Relaxed structures: Al0.1875Ga0.8125As/In0.125Al0.875As0.125P0.875 on GaAs(001)

Each layer is strained to the substrate's lattice, and an alloy is one quasirandom cell.

A superlattice of the two layers (Al25As27Ga20In3P21), relaxed in r2SCAN:
96
Lattice="7.9917 0 0 0 7.9917 0 0 0 33.2306" pbc="T T T"
Ga 3.997 0.003 0.69
Al 7.986 0 0.676
Ga 4.009 3.994 0.74
Ga 7.976 3.998 0.707
As 1.992 0 2.096
As 5.996 0.002 2.105
As 1.99 3.997 2.118
As 5.999 3.995 2.145
Ga 1.996 1.994 3.522
Ga 5.994 1.989 3.534
Ga 1.997 5.999 3.522
Ga 5.993 6.003 3.532
As 0.002 1.995 4.947
As 3.993 1.997 4.943
As 0.002 5.998 4.946
As 3.993 5.996 4.944
Al 0.001 0 6.355
Ga 3.994 0.001 6.362
Al 0.001 3.996 6.353
Ga 3.995 3.996 6.36
As 1.993 0 7.77
As 5.998 0 7.77
As 1.995 3.996 7.773
As 5.996 3.996 7.773
Ga 1.999 1.996 9.188
Ga 5.993 1.996 9.19
Ga 1.999 5.997 9.188
Ga 5.993 5.996 9.19
As 0.003 1.991 10.612
As 3.995 1.987 10.601
As 0.003 6.001 10.61
As 3.995 6.005 10.6
Al 0.003 -0.001 12.041
Ga 3.997 0 12.039
Ga 0.007 3.997 12.017
Ga 3.992 3.996 11.988
As 2.02 3.997 13.423
As 5.976 3.997 13.398
As 2.001 7.991 13.464
As 5.995 7.99 13.457
Ga 5.975 2.027 14.838
Ga 5.973 5.965 14.844
Ga 2.024 2.015 14.863
Ga 2.026 5.977 14.867
As 7.984 2.107 16.217
As 7.986 5.883 16.223
As 4.013 2.009 16.309
As 4.011 5.983 16.317
Al 4.048 0.004 17.72
In 7.948 0.002 17.707
Al 4.004 3.992 17.756
Al 7.986 3.992 17.755
P 2 3.987 19.083
P 5.993 3.993 19.104
As 2.095 0.009 19.163
P 5.899 0.001 19.189
Al 5.975 2.013 20.468
Al 2.013 2.054 20.492
Al 2.009 5.938 20.457
Al 5.976 5.977 20.463
P 3.998 2.014 21.823
P 7.987 2.004 21.782
P 0.012 5.987 21.759
P 3.979 5.975 21.786
Al 0.014 4.003 23.097
Al 3.983 4.011 23.118
Al 0.019 7.983 23.092
Al 3.976 7.973 23.111
P 2.001 3.988 24.45
P 5.994 4.086 24.358
P 6.002 7.902 24.38
P 1.989 0.007 24.471
Al 2.009 2.012 25.815
In 5.978 2.016 25.804
Al 1.97 5.979 25.776
Al 6.022 5.974 25.763
P 7.986 5.888 27.097
P 0.095 2.099 27.188
As 4.002 5.989 27.177
P 3.9 2.003 27.266
In 7.974 7.969 28.548
Al 4.017 0.025 28.577
Al 0.012 4.012 28.565
Al 3.979 3.973 28.601
P 1.989 4.01 29.937
P 5.998 3.992 29.901
P 5.901 0.006 30.001
As 2.09 7.982 30.047
Al 5.981 2.024 31.274
Al 2 2.068 31.323
Al 2.009 5.927 31.343
Al 5.971 5.97 31.267
P 4.003 2.029 32.621
P 7.975 2.012 32.601
P 4.009 5.963 32.632
P 7.969 5.982 32.597
